Relaxed structures from a DFT study of Cl substituting for Ni at the coincidence interface of NiAl(110) with Si-terminated 3C-SiC(111)

They can include metastable forms and reference structures, such as a clean host or a free molecule. Learned potentials proposed many of the starting structures, and made any amorphous part.

A periodic cell (Al60C56ClNi59Si56), relaxed in r2SCAN with the first 48 atoms held:
232
Lattice="0 8.0993 0 -14.3177 0 0 -0.8607 0.5559 22.5271" pbc="T T T"
Ni -14.124 4.299 0.047
Ni -2.781 4.528 0.047
Al -9.763 6.338 0.011
Al -7.002 6.496 0.005
Ni -11.021 0.296 0.065
Ni -5.818 0.423 0.099
Ni -11.247 4.211 0.06
Ni -5.642 4.622 0.052
Ni -8.423 0.362 0.175
Si -0.983 2.911 19.941
Si -4.018 3.498 19.939
Si -2.995 0.574 19.981
Si -6.059 1.154 20.046
Si -12.248 2.318 19.992
Si -7.07 4.089 19.998
Si -10.185 4.643 19.998
Si -13.252 5.197 19.985
Si -1.98 5.768 19.963
Si -5.034 6.35 19.972
Si -8.126 6.944 19.963
Si -11.228 7.547 19.997
Si -14.271 8.115 19.969
Si -9.154 1.729 20.083
C -5.705 2.917 20.533
C -12.92 6.954 20.512
C -13.958 1.771 20.632
C -2.678 2.324 20.575
C -11.867 4.051 20.627
C -14.94 4.632 20.563
C -3.672 5.217 20.558
C -6.752 5.821 20.614
C -9.829 6.373 20.64
C -1.64 7.537 20.566
C -7.776 0.564 20.729
C -10.888 1.192 20.685
C -8.787 3.513 20.653
C -4.682 8.102 20.661
Ni -14.864 0.825 22.399
Ni -3.714 1.017 22.411
Al -13.605 2.851 22.443
Al -10.721 2.905 22.385
Al -2.242 3.004 22.447
Ni -9.293 4.966 22.406
Al -13.447 6.874 22.447
Al -7.948 3.015 22.503
Al -5.167 3.062 22.468
Al -2.092 6.977 22.46
Al -5.022 7.127 22.519
Al -1.279 0.378 1.83
Al -12.691 0.33 1.901
Al -4.184 0.425 1.929
Ni -14.179 2.373 1.921
Ni -2.782 2.428 1.876
Ni -5.651 2.454 1.932
Al -1.284 4.425 1.949
Ni -14.104 6.423 1.859
Ni -11.242 6.395 1.927
Ni -2.697 6.47 1.926
Ni -11.272 2.327 1.964
Ni -8.475 2.388 1.969
Al -12.699 4.378 1.975
Al -9.844 4.388 1.989
Al -7.055 4.444 1.985
Al -4.184 4.465 1.982
Ni -8.428 6.461 2.026
Ni -5.605 6.506 2.015
Al -9.849 0.35 2.086
Al -7.043 0.406 2.098
Ni -14.169 0.398 3.867
Ni -2.71 0.368 3.871
Al -1.317 2.398 3.931
Al -1.253 6.463 3.924
Ni -11.323 0.397 4.001
Ni -5.574 0.367 3.996
Al -12.741 2.397 3.966
Al -9.866 2.409 4.036
Al -7.018 2.419 4.034
Al -4.166 2.41 3.972
Ni -14.16 4.415 3.952
Ni -11.303 4.404 4.002
Ni -8.451 4.439 4.007
Ni -2.717 4.444 3.963
Ni -5.602 4.453 3.977
Al -9.898 6.442 4.044
Al -12.729 6.451 3.974
Al -7.023 6.452 4.04
Al -4.135 6.465 3.968
Ni -8.451 0.374 4.087
Al -4.122 0.384 5.948
Al -1.291 0.385 5.902
Al -1.285 4.432 5.94
Al -12.785 0.393 5.964
Al -9.902 0.395 6.034
Al -6.975 0.385 6.03
Ni -14.207 2.42 5.959
Ni -11.331 2.438 6.039
Ni -2.734 2.425 6.012
Al -7.017 4.415 6.041
Al -4.164 4.417 5.965
Al -12.756 4.454 6
Ni -5.556 6.449 6
Ni -2.7 6.437 5.968
Ni -14.198 6.452 5.994
Ni -8.432 2.381 6.088
Ni -5.561 2.392 6.064
Al -9.88 4.443 6.051
Ni -11.343 6.487 6.084
Ni -8.441 6.471 6.051
Ni -2.699 0.307 7.907
Ni -2.716 4.456 7.919
Ni -5.499 0.333 8.004
Ni -14.236 0.429 7.965
Ni -8.405 0.362 8
Ni -11.369 0.486 7.974
Al -1.362 2.403 8.003
Al -12.829 2.453 7.991
Ni -14.256 4.429 7.99
Ni -5.527 4.406 8.033
Al -6.946 6.436 8.02
Al -4.102 6.428 7.986
Al -1.276 6.461 8.036
Al -6.964 2.399 8.117
Al -4.11 2.369 8.111
Al -9.891 2.452 8.077
Ni -11.374 4.443 8.086
Ni -8.443 4.451 8.118
Al -12.809 6.482 8.05
Al -9.885 6.466 8.053
Al -12.95 0.506 9.942
Al -9.734 0.529 9.937
Al -4.085 0.331 10.007
Al -6.908 0.35 10.032
Al -1.391 0.409 9.973
Ni -11.531 2.419 10.034
Ni -14.399 2.49 10.02
Al -4.111 4.371 9.996
Al -1.398 4.41 9.982
Al -12.888 4.458 9.998
Al -6.954 4.467 10.043
Ni -5.42 6.418 10.007
Ni -8.274 6.553 10.009
Ni -8.41 2.397 10.146
Al -9.882 4.44 10.063
Ni -2.685 6.37 10.054
Ni -5.501 2.295 10.256
Ni -14.336 6.56 10.294
Cl -11.272 7.109 10.737
Ni -2.771 2.319 10.851
Si -12.193 2.285 12.321
Si -2.048 5.791 12.322
Si -5.122 6.337 12.315
Si -6.076 1.156 12.426
Si -9.105 1.721 12.399
Si -0.932 2.854 12.352
Si -13.283 5.203 12.429
Si -8.152 6.889 12.356
Si -14.26 7.991 12.41
Si -3.023 0.539 12.47
Si -4.095 3.432 12.48
Si -7.146 4.009 12.483
Si -10.185 4.599 12.493
Si -11.195 7.467 12.832
C -13.903 1.677 12.998
C -2.669 2.299 13.045
C -0.668 4.611 13.017
C -3.737 5.195 13.018
C -4.731 8.068 13.041
C -7.778 0.542 13.056
C -10.833 1.141 13.077
C -5.772 2.871 13.121
C -8.832 3.441 13.131
C -11.903 4.02 13.07
C -6.791 5.766 13.074
C -1.659 7.494 13.063
C -9.817 6.33 13.175
C -12.909 6.903 13.175
Si -13.927 1.709 14.918
Si -2.682 2.3 14.948
Si -0.655 4.606 14.922
Si -3.72 5.194 14.924
Si -4.731 8.075 14.941
Si -7.785 0.555 14.956
Si -10.848 1.158 14.995
Si -5.76 2.872 14.999
Si -8.817 3.445 15.007
Si -11.896 4.028 14.964
Si -6.773 5.771 14.955
Si -9.813 6.333 15.039
Si -12.925 6.91 15.038
Si -1.665 7.498 14.952
C -1.315 1.147 15.547
C -2.348 4.044 15.543
C -12.56 0.573 15.589
C -4.382 1.717 15.572
C -7.455 2.291 15.621
C -10.523 2.886 15.62
C -13.6 3.453 15.551
C -5.408 4.623 15.578
C -8.457 5.187 15.623
C -11.535 5.765 15.618
C -14.626 6.342 15.585
C -3.364 6.929 15.559
C -6.424 7.511 15.581
C -9.485 8.099 15.613
Si -1.322 1.154 17.445
Si -13.597 3.468 17.45
Si -2.341 4.052 17.436
Si -12.57 0.579 17.48
Si -4.383 1.725 17.471
Si -7.446 2.301 17.517
Si -10.518 2.887 17.514
Si -5.4 4.628 17.465
Si -8.46 5.193 17.497
Si -11.541 5.771 17.499
Si -14.616 6.353 17.474
Si -3.358 6.938 17.455
Si -6.418 7.521 17.471
Si -9.49 8.108 17.5
C -4.03 3.475 18.05
C -3.017 0.58 18.079
C -6.083 1.145 18.127
C -12.232 2.319 18.105
C -0.979 2.896 18.053
C -7.097 4.054 18.106
C -10.163 4.629 18.117
C -13.241 5.197 18.08
C -1.994 5.789 18.064
C -5.056 6.375 18.082
C -8.123 6.951 18.096
C -11.189 7.53 18.107
C -14.274 8.114 18.072
C -9.151 1.737 18.167

A periodic cell (Al60C56ClNi59Si56), relaxed in r2SCAN with the first 48 atoms held:
232
Lattice="0 8.0993 0 -14.3177 0 0 -0.8607 0.5559 22.5271" pbc="T T T"
Ni -14.124 4.299 0.047
Ni -2.781 4.528 0.047
Al -9.763 6.338 0.011
Al -7.002 6.496 0.005
Ni -11.021 0.296 0.065
Ni -5.818 0.423 0.099
Ni -11.247 4.211 0.06
Ni -5.642 4.622 0.052
Ni -8.423 0.362 0.175
Si -0.983 2.911 19.941
Si -4.018 3.498 19.939
Si -2.995 0.574 19.981
Si -6.059 1.154 20.046
Si -12.248 2.318 19.992
Si -7.07 4.089 19.998
Si -10.185 4.643 19.998
Si -13.252 5.197 19.985
Si -1.98 5.768 19.963
Si -5.034 6.35 19.972
Si -8.126 6.944 19.963
Si -11.228 7.547 19.997
Si -14.271 8.115 19.969
Si -9.154 1.729 20.083
C -5.705 2.917 20.533
C -12.92 6.954 20.512
C -13.958 1.771 20.632
C -2.678 2.324 20.575
C -11.867 4.051 20.627
C -14.94 4.632 20.563
C -3.672 5.217 20.558
C -6.752 5.821 20.614
C -9.829 6.373 20.64
C -1.64 7.537 20.566
C -7.776 0.564 20.729
C -10.888 1.192 20.685
C -8.787 3.513 20.653
C -4.682 8.102 20.661
Ni -14.864 0.825 22.399
Ni -3.714 1.017 22.411
Al -13.605 2.851 22.443
Al -10.721 2.905 22.385
Al -2.242 3.004 22.447
Ni -9.293 4.966 22.406
Al -13.447 6.874 22.447
Al -7.948 3.015 22.503
Al -5.167 3.062 22.468
Al -2.092 6.977 22.46
Al -5.022 7.127 22.519
Al -1.297 0.357 1.829
Al -12.705 0.309 1.895
Al -4.197 0.402 1.936
Ni -14.194 2.35 1.91
Ni -5.663 2.432 1.924
Ni -2.794 2.41 1.873
Al -1.295 4.403 1.948
Ni -14.119 6.405 1.86
Ni -11.254 6.375 1.926
Ni -2.714 6.447 1.936
Ni -11.287 2.31 1.959
Ni -8.488 2.363 1.962
Al -12.716 4.357 1.969
Al -9.854 4.368 1.98
Al -7.064 4.424 1.985
Al -4.2 4.443 1.985
Ni -8.436 6.438 2.023
Ni -5.615 6.487 2.022
Al -9.861 0.323 2.081
Al -7.053 0.376 2.1
Ni -14.194 0.346 3.858
Ni -2.73 0.31 3.88
Al -1.332 2.345 3.919
Al -1.269 6.412 3.93
Ni -11.355 0.344 3.987
Ni -5.607 0.324 4.017
Al -12.774 2.343 3.954
Al -9.903 2.356 4.015
Al -7.059 2.369 4.01
Al -4.183 2.359 3.96
Ni -14.186 4.364 3.954
Ni -11.332 4.356 3.978
Ni -8.487 4.383 3.996
Ni -5.629 4.387 3.986
Ni -2.737 4.397 3.961
Al -12.754 6.4 3.964
Al -9.919 6.388 4.037
Al -4.174 6.411 3.99
Ni -8.487 0.323 4.083
Al -7.055 6.397 4.053
Al -4.148 0.297 5.943
Al -1.308 0.305 5.914
Al -1.312 4.354 5.949
Al -12.821 0.309 5.965
Al -9.963 0.302 6.025
Al -7.045 0.301 6.036
Ni -14.237 2.344 5.963
Ni -11.377 2.334 5.998
Ni -8.505 2.307 6.043
Ni -5.636 2.313 6.005
Ni -2.722 2.349 5.976
Al -7.072 4.347 6.038
Al -4.201 4.347 5.962
Al -12.784 4.363 5.988
Al -9.929 4.366 6.036
Ni -14.195 6.363 6.006
Ni -5.642 6.379 6.046
Ni -2.702 6.357 5.966
Ni -11.388 6.389 6.061
Ni -8.508 6.399 6.086
Al -4.177 2.262 7.911
Ni -2.757 4.384 7.945
Al -4.168 6.326 7.928
Ni -2.722 8.259 7.93
Ni -14.268 0.346 7.979
Ni -11.428 0.346 7.999
Ni -8.523 0.279 7.996
Ni -5.568 0.279 7.98
Al -12.863 2.338 7.987
Al -9.989 2.335 8.024
Ni -5.602 4.234 8.042
Ni -14.264 4.32 7.972
Ni -11.425 4.348 8.047
Al -1.265 6.355 8.035
Al -7.082 2.281 8.057
Al -1.408 2.305 8.051
Ni -8.509 4.336 8.096
Al -7.033 6.339 8.097
Al -12.826 6.396 8.095
Al -9.979 6.372 8.092
Al -3.963 0.5 9.906
Al -4.042 3.979 9.908
Al -12.841 0.334 9.998
Al -10.014 0.307 10.026
Al -7.177 0.29 10.014
Al -1.304 0.29 10.011
Ni -8.677 2.215 10.02
Ni -11.557 2.343 10.007
Ni -14.32 2.386 10.046
Al -7.128 4.246 10.031
Al -9.999 4.346 10.035
Al -1.332 4.313 9.994
Al -12.849 4.383 10.003
Ni -5.662 2.084 10.1
Ni -2.609 6.257 10.057
Ni -8.509 6.442 10.078
Ni -11.386 6.495 10.189
Ni -14.159 6.43 10.345
Cl -4.888 6.357 10.648
Ni -2.601 2.257 10.973
Si -9.098 1.759 12.345
Si -12.157 2.3 12.308
Si -6.071 1.185 12.391
Si -0.869 2.869 12.402
Si -13.247 5.248 12.422
Si -1.976 5.797 12.357
Si -8.119 6.921 12.367
Si -11.162 7.448 12.412
Si -14.22 8.013 12.424
Si -2.973 0.557 12.517
Si -4.039 3.459 12.503
Si -7.09 4.068 12.473
Si -10.16 4.644 12.473
Si -5.046 6.357 12.777
C -7.76 0.58 13.043
C -10.806 1.138 13.004
C -13.859 1.693 13.018
C -11.878 4.045 13.044
C -0.623 4.623 13.045
C -2.629 2.32 13.088
C -5.728 2.898 13.106
C -8.787 3.478 13.092
C -3.66 5.199 13.116
C -6.75 5.806 13.134
C -9.791 6.363 13.12
C -12.853 6.935 13.129
C -1.62 7.505 13.086
C -4.696 8.124 13.1
Si -7.775 0.582 14.944
Si -10.828 1.15 14.921
Si -13.888 1.719 14.928
Si -11.867 4.041 14.943
Si -0.611 4.621 14.942
Si -2.644 2.314 14.979
Si -5.738 2.892 14.995
Si -8.798 3.465 14.976
Si -3.663 5.194 15.008
Si -6.768 5.792 15.015
Si -9.81 6.367 14.984
Si -12.868 6.934 14.989
Si -1.625 7.51 14.972
Si -4.705 8.122 15.008
C -12.526 0.583 15.577
C -1.283 1.158 15.562
C -4.355 1.753 15.598
C -7.434 2.313 15.609
C -10.5 2.887 15.583
C -13.567 3.463 15.556
C -2.302 4.05 15.581
C -5.384 4.639 15.598
C -8.455 5.209 15.612
C -11.509 5.778 15.597
C -14.579 6.359 15.579
C -3.336 6.951 15.587
C -6.408 7.54 15.6
C -9.468 8.114 15.59
Si -12.547 0.584 17.467
Si -1.3 1.161 17.454
Si -4.37 1.743 17.491
Si -7.438 2.314 17.511
Si -10.505 2.889 17.49
Si -13.573 3.474 17.452
Si -2.315 4.058 17.462
Si -5.39 4.636 17.483
Si -8.459 5.204 17.491
Si -11.524 5.78 17.482
Si -14.587 6.364 17.47
Si -3.339 6.951 17.477
Si -6.412 7.537 17.486
Si -9.483 8.117 17.482
C -3.004 0.593 18.086
C -6.073 1.16 18.131
C -12.214 2.322 18.101
C -0.958 2.901 18.061
C -4.015 3.489 18.06
C -7.092 4.064 18.104
C -10.156 4.631 18.11
C -13.223 5.203 18.079
C -1.973 5.8 18.069
C -5.046 6.387 18.086
C -8.117 6.96 18.094
C -11.175 7.534 18.103
C -14.255 8.121 18.073
C -9.141 1.743 18.158

A periodic cell (Al60C56ClNi59Si56), relaxed in r2SCAN with the first 48 atoms held:
232
Lattice="0 8.0993 0 -14.3177 0 0 -0.8607 0.5559 22.5271" pbc="T T T"
Ni -14.124 4.299 0.047
Ni -2.781 4.528 0.047
Al -9.763 6.338 0.011
Al -7.002 6.496 0.005
Ni -11.021 0.296 0.065
Ni -5.818 0.423 0.099
Ni -11.247 4.211 0.06
Ni -5.642 4.622 0.052
Ni -8.423 0.362 0.175
Si -0.983 2.911 19.941
Si -4.018 3.498 19.939
Si -2.995 0.574 19.981
Si -6.059 1.154 20.046
Si -12.248 2.318 19.992
Si -7.07 4.089 19.998
Si -10.185 4.643 19.998
Si -13.252 5.197 19.985
Si -1.98 5.768 19.963
Si -5.034 6.35 19.972
Si -8.126 6.944 19.963
Si -11.228 7.547 19.997
Si -14.271 8.115 19.969
Si -9.154 1.729 20.083
C -5.705 2.917 20.533
C -12.92 6.954 20.512
C -13.958 1.771 20.632
C -2.678 2.324 20.575
C -11.867 4.051 20.627
C -14.94 4.632 20.563
C -3.672 5.217 20.558
C -6.752 5.821 20.614
C -9.829 6.373 20.64
C -1.64 7.537 20.566
C -7.776 0.564 20.729
C -10.888 1.192 20.685
C -8.787 3.513 20.653
C -4.682 8.102 20.661
Ni -14.864 0.825 22.399
Ni -3.714 1.017 22.411
Al -13.605 2.851 22.443
Al -10.721 2.905 22.385
Al -2.242 3.004 22.447
Ni -9.293 4.966 22.406
Al -13.447 6.874 22.447
Al -7.948 3.015 22.503
Al -5.167 3.062 22.468
Al -2.092 6.977 22.46
Al -5.022 7.127 22.519
Al -1.28 0.341 1.83
Al -12.687 0.29 1.893
Al -4.176 0.385 1.939
Ni -14.182 2.333 1.917
Ni -5.641 2.414 1.94
Ni -2.778 2.392 1.882
Ni -14.104 6.386 1.854
Ni -11.239 6.353 1.921
Ni -2.696 6.43 1.934
Ni -11.263 2.291 1.961
Ni -8.456 2.337 1.978
Al -12.701 4.333 1.972
Al -9.827 4.343 1.979
Al -7.037 4.399 1.995
Al -4.178 4.42 1.986
Al -1.281 4.381 1.951
Ni -8.407 6.411 2.019
Ni -5.591 6.468 2.021
Al -9.837 0.295 2.079
Al -7.026 0.351 2.107
Ni -14.162 0.292 3.857
Ni -2.694 0.267 3.888
Al -1.299 2.296 3.938
Al -1.237 6.363 3.925
Ni -11.313 0.292 3.984
Ni -5.55 0.255 4.024
Al -12.742 2.292 3.956
Al -9.864 2.303 4.015
Al -6.986 2.312 4.042
Al -4.142 2.306 3.99
Ni -14.157 4.314 3.963
Ni -11.29 4.299 3.977
Ni -8.435 4.319 4.011
Ni -5.57 4.349 4.003
Ni -2.705 4.342 3.968
Al -12.715 6.348 3.952
Al -9.877 6.335 4.024
Al -4.119 6.36 3.982
Ni -8.438 0.276 4.086
Al -7.011 6.344 4.051
Al -1.248 0.234 5.915
Al -12.761 0.234 5.953
Al -9.902 0.234 6.03
Al -6.973 0.221 6.038
Al -4.077 0.223 5.976
Ni -8.453 2.237 6.024
Ni -14.179 2.272 5.982
Ni -11.331 2.263 6
Ni -2.674 2.255 6.039
Al -12.727 4.29 5.979
Al -9.863 4.289 6.043
Al -7.003 4.262 6.041
Al -4.121 4.251 6.005
Al -1.265 4.27 5.959
Ni -14.147 6.283 5.979
Ni -11.324 6.308 6.042
Ni -5.531 6.272 6.025
Ni -2.652 6.28 5.96
Ni -5.515 2.214 6.083
Ni -8.466 6.333 6.057
Ni -2.614 8.226 7.945
Ni -14.171 0.229 7.957
Ni -8.424 0.217 8.017
Ni -11.366 0.27 7.988
Al -12.8 2.246 8.009
Al -9.916 2.238 8.027
Al -7.001 2.225 8.003
Ni -14.175 4.243 7.962
Ni -11.35 4.242 8.03
Ni -2.645 4.239 7.987
Al -6.995 6.221 7.991
Al -4.028 6.23 7.978
Al -1.19 6.265 8.004
Ni -5.475 8.208 7.987
Al -4.076 2.191 8.116
Al -1.284 2.207 8.097
Ni -8.42 4.21 8.148
Ni -5.527 4.251 8.079
Al -12.74 6.3 8.071
Al -9.92 6.284 8.075
Al -7.035 7.871 9.929
Ni -8.63 2.129 10.049
Ni -11.494 2.256 10.028
Al -9.942 4.23 10.036
Al -4.044 4.206 10.039
Al -1.232 4.227 10.01
Al -12.757 4.277 9.998
Ni -2.503 6.169 10.007
Ni -5.294 6.276 9.992
Al -3.917 8.192 9.971
Al -1.196 8.247 10.013
Al -12.771 8.321 9.99
Al -9.955 8.319 10.01
Al -7.003 4.487 10.095
Ni -8.644 6.314 10.146
Ni -14.221 2.267 10.18
Ni -14.073 6.248 10.232
Ni -11.365 6.402 10.212
Ni -2.588 2.125 10.489
Cl -6.284 1.708 10.694
Si -12.225 2.315 12.319
Si -2.072 5.817 12.319
Si -5.137 6.363 12.328
Si -3.036 0.634 12.43
Si -9.182 1.772 12.369
Si -0.985 2.866 12.398
Si -13.314 5.256 12.397
Si -8.18 6.902 12.413
Si -11.222 7.455 12.414
Si -14.283 8.062 12.43
Si -4.054 3.481 12.474
Si -7.144 4.09 12.507
Si -10.213 4.667 12.474
Si -6.131 1.197 12.791
C -10.873 1.145 13.014
C -13.926 1.725 13.025
C -11.934 4.064 13.034
C -0.692 4.64 13.011
C -1.691 7.539 13.037
C -7.837 0.583 13.086
C -2.685 2.341 13.108
C -8.848 3.488 13.102
C -3.746 5.246 13.051
C -6.794 5.824 13.119
C -9.858 6.379 13.14
C -12.922 6.951 13.104
C -4.748 8.116 13.052
C -5.758 2.941 13.178
Si -10.879 1.162 14.933
Si -13.938 1.739 14.934
Si -11.915 4.056 14.941
Si -0.666 4.636 14.919
Si -3.724 5.23 14.94
Si -1.672 7.531 14.937
Si -7.835 0.587 14.998
Si -2.689 2.329 14.985
Si -5.759 2.936 15.046
Si -8.842 3.483 14.986
Si -6.788 5.812 14.981
Si -9.855 6.374 14.999
Si -12.919 6.947 14.976
Si -4.732 8.105 14.98
C -12.572 0.594 15.574
C -1.322 1.169 15.562
C -4.394 1.75 15.602
C -7.472 2.331 15.623
C -10.544 2.9 15.586
C -13.612 3.482 15.551
C -2.355 4.077 15.561
C -5.415 4.674 15.611
C -8.485 5.225 15.609
C -11.555 5.791 15.595
C -14.626 6.374 15.559
C -3.368 6.963 15.57
C -6.442 7.552 15.598
C -9.52 8.123 15.609
Si -13.602 3.485 17.448
Si -2.344 4.073 17.445
Si -12.575 0.591 17.467
Si -1.324 1.167 17.451
Si -4.391 1.744 17.491
Si -7.461 2.324 17.521
Si -10.532 2.899 17.492
Si -5.407 4.654 17.484
Si -8.478 5.213 17.487
Si -11.552 5.787 17.482
Si -14.615 6.372 17.458
Si -3.359 6.959 17.465
Si -6.429 7.544 17.485
Si -9.51 8.123 17.496
C -3.022 0.597 18.088
C -6.094 1.166 18.135
C -12.238 2.329 18.1
C -0.983 2.91 18.055
C -4.035 3.494 18.059
C -7.108 4.075 18.107
C -10.176 4.64 18.108
C -13.247 5.211 18.076
C -1.993 5.808 18.065
C -5.061 6.399 18.09
C -8.135 6.968 18.096
C -11.199 7.54 18.105
C -14.276 8.127 18.072
C -9.163 1.751 18.163

A periodic cell (Al60C56ClNi59Si56), relaxed in r2SCAN with the first 48 atoms held:
232
Lattice="0 8.0993 0 -14.3177 0 0 -0.8607 0.5559 22.5271" pbc="T T T"
Ni -14.124 4.299 0.047
Ni -2.781 4.528 0.047
Al -9.763 6.338 0.011
Al -7.002 6.496 0.005
Ni -11.021 0.296 0.065
Ni -5.818 0.423 0.099
Ni -11.247 4.211 0.06
Ni -5.642 4.622 0.052
Ni -8.423 0.362 0.175
Si -0.983 2.911 19.941
Si -4.018 3.498 19.939
Si -2.995 0.574 19.981
Si -6.059 1.154 20.046
Si -12.248 2.318 19.992
Si -7.07 4.089 19.998
Si -10.185 4.643 19.998
Si -13.252 5.197 19.985
Si -1.98 5.768 19.963
Si -5.034 6.35 19.972
Si -8.126 6.944 19.963
Si -11.228 7.547 19.997
Si -14.271 8.115 19.969
Si -9.154 1.729 20.083
C -5.705 2.917 20.533
C -12.92 6.954 20.512
C -13.958 1.771 20.632
C -2.678 2.324 20.575
C -11.867 4.051 20.627
C -14.94 4.632 20.563
C -3.672 5.217 20.558
C -6.752 5.821 20.614
C -9.829 6.373 20.64
C -1.64 7.537 20.566
C -7.776 0.564 20.729
C -10.888 1.192 20.685
C -8.787 3.513 20.653
C -4.682 8.102 20.661
Ni -14.864 0.825 22.399
Ni -3.714 1.017 22.411
Al -13.605 2.851 22.443
Al -10.721 2.905 22.385
Al -2.242 3.004 22.447
Ni -9.293 4.966 22.406
Al -13.447 6.874 22.447
Al -7.948 3.015 22.503
Al -5.167 3.062 22.468
Al -2.092 6.977 22.46
Al -5.022 7.127 22.519
Al -1.271 0.341 1.832
Al -12.678 0.291 1.894
Al -4.187 0.389 1.929
Ni -14.173 2.337 1.903
Ni -11.247 2.292 1.947
Ni -5.65 2.417 1.93
Ni -2.783 2.392 1.866
Al -1.282 4.387 1.949
Ni -14.099 6.383 1.862
Ni -11.229 6.359 1.924
Ni -2.704 6.439 1.936
Ni -8.455 2.344 1.972
Al -12.69 4.338 1.968
Al -9.82 4.35 1.973
Al -7.039 4.406 1.988
Al -4.182 4.427 1.981
Ni -8.407 6.418 2.025
Ni -5.591 6.47 2.027
Al -9.832 0.299 2.085
Al -7.029 0.356 2.104
Ni -14.139 0.295 3.863
Ni -2.717 0.285 3.855
Al -12.705 2.301 3.921
Al -1.299 2.311 3.897
Al -1.247 6.371 3.918
Ni -11.299 0.297 3.997
Ni -5.565 0.266 4.022
Al -9.835 2.308 4.016
Al -6.992 2.325 4.04
Al -4.171 2.32 3.96
Ni -14.132 4.327 3.964
Ni -11.257 4.313 3.965
Ni -8.43 4.335 4.005
Ni -2.727 4.348 3.96
Ni -5.586 4.366 3.988
Al -9.868 6.347 4.043
Al -12.696 6.36 3.958
Al -4.119 6.37 4.004
Ni -8.42 0.279 4.097
Al -7.007 6.354 4.06
Al -1.254 0.248 5.846
Ni -2.723 2.246 5.935
Ni -14.131 2.337 5.883
Al -1.274 4.326 5.897
Al -12.77 0.241 5.998
Al -9.877 0.238 6.032
Al -4.104 0.23 5.98
Ni -11.292 2.259 5.968
Al -12.678 4.316 5.96
Al -9.853 4.297 6.043
Al -4.141 4.278 5.997
Ni -14.144 6.286 5.972
Ni -5.545 6.309 6.047
Ni -2.645 6.313 6.018
Al -6.967 0.234 6.063
Ni -8.408 2.243 6.064
Ni -5.539 2.23 6.074
Al -6.99 4.276 6.053
Ni -11.316 6.346 6.083
Ni -8.43 6.331 6.084
Al -1.324 2.454 7.754
Al -12.709 2.241 7.93
Ni -14.118 4.252 7.937
Ni -2.689 8.2 7.923
Ni -11.292 0.239 8.02
Ni -8.438 0.204 8.025
Al -9.873 2.23 8.035
Ni -2.712 4.28 7.988
Al -4.092 6.249 8.032
Al -1.199 6.192 8.033
Ni -5.497 8.259 8.038
Al -6.962 2.2 8.119
Al -4.07 2.182 8.121
Ni -11.319 4.239 8.051
Ni -8.417 4.225 8.102
Ni -5.529 4.211 8.079
Al -12.709 6.281 8.093
Al -9.87 6.259 8.11
Al -6.975 6.254 8.085
Cl -0.506 0.631 8.65
Ni -11.439 2.127 9.969
Al -12.776 4.044 10.026
Al -1.249 4.001 10.007
Al -9.885 4.175 10.042
Al -4.093 4.18 10.021
Ni -2.544 6.075 10.027
Ni -5.442 6.247 10.041
Al -9.845 8.242 10.032
Al -4.061 8.218 10.028
Ni -8.55 2.109 10.064
Al -6.981 4.218 10.063
Ni -14.044 5.966 10.149
Ni -8.383 6.319 10.114
Al -12.627 8.113 10.084
Al -6.964 8.234 10.051
Ni -5.546 2.051 10.194
Ni -11.229 6.239 10.269
Al -1.451 8.016 10.601
Ni -2.83 2.161 10.945
Ni -13.945 1.881 11.003
Si -2.082 5.784 12.328
Si -5.15 6.343 12.345
Si -6.108 1.186 12.409
Si -9.145 1.757 12.351
Si -12.179 2.346 12.391
Si -13.328 5.254 12.373
Si -8.169 6.905 12.399
Si -11.207 7.457 12.429
Si -1.031 2.915 12.517
Si -4.134 3.453 12.506
Si -7.167 4.062 12.499
Si -10.229 4.679 12.47
Si -14.229 8.122 12.543
Si -3.096 0.573 12.579
C -7.807 0.575 13.04
C -10.857 1.147 13.021
C -3.758 5.216 13.045
C -13.931 1.78 13.109
C -2.729 2.325 13.122
C -5.806 2.897 13.133
C -8.869 3.483 13.094
C -11.935 4.088 13.061
C -0.703 4.665 13.057
C -6.806 5.797 13.112
C -9.845 6.38 13.138
C -12.915 6.951 13.113
C -1.674 7.525 13.051
C -4.78 8.08 13.074
Si -7.812 0.583 14.947
Si -10.869 1.163 14.941
Si -3.738 5.214 14.944
Si -13.938 1.761 14.985
Si -2.716 2.323 15.01
Si -5.789 2.895 15.006
Si -8.849 3.476 14.98
Si -11.914 4.066 14.958
Si -0.67 4.646 14.952
Si -6.796 5.795 14.976
Si -9.847 6.376 14.998
Si -12.914 6.949 14.99
Si -1.672 7.523 14.968
Si -4.764 8.092 14.968
C -12.572 0.6 15.583
C -1.332 1.171 15.57
C -4.414 1.735 15.597
C -7.484 2.317 15.613
C -10.549 2.902 15.593
C -13.613 3.498 15.579
C -2.363 4.07 15.569
C -5.426 4.644 15.591
C -8.49 5.216 15.608
C -11.552 5.799 15.602
C -14.623 6.38 15.579
C -3.376 6.954 15.565
C -6.452 7.535 15.595
C -9.508 8.124 15.597
Si -12.573 0.592 17.475
Si -1.331 1.167 17.463
Si -4.403 1.738 17.488
Si -7.466 2.317 17.512
Si -10.531 2.898 17.496
Si -13.602 3.491 17.466
Si -2.351 4.07 17.453
Si -5.413 4.641 17.473
Si -8.479 5.209 17.485
Si -11.549 5.791 17.488
Si -14.615 6.375 17.473
Si -3.366 6.953 17.462
Si -6.436 7.536 17.479
Si -9.504 8.123 17.487
C -3.028 0.593 18.086
C -6.1 1.159 18.133
C -12.239 2.331 18.105
C -0.986 2.91 18.059
C -4.04 3.488 18.058
C -7.112 4.068 18.104
C -10.177 4.639 18.11
C -13.245 5.217 18.084
C -1.996 5.807 18.066
C -5.065 6.389 18.084
C -8.138 6.963 18.095
C -11.196 7.543 18.105
C -14.278 8.13 18.076
C -9.164 1.749 18.162
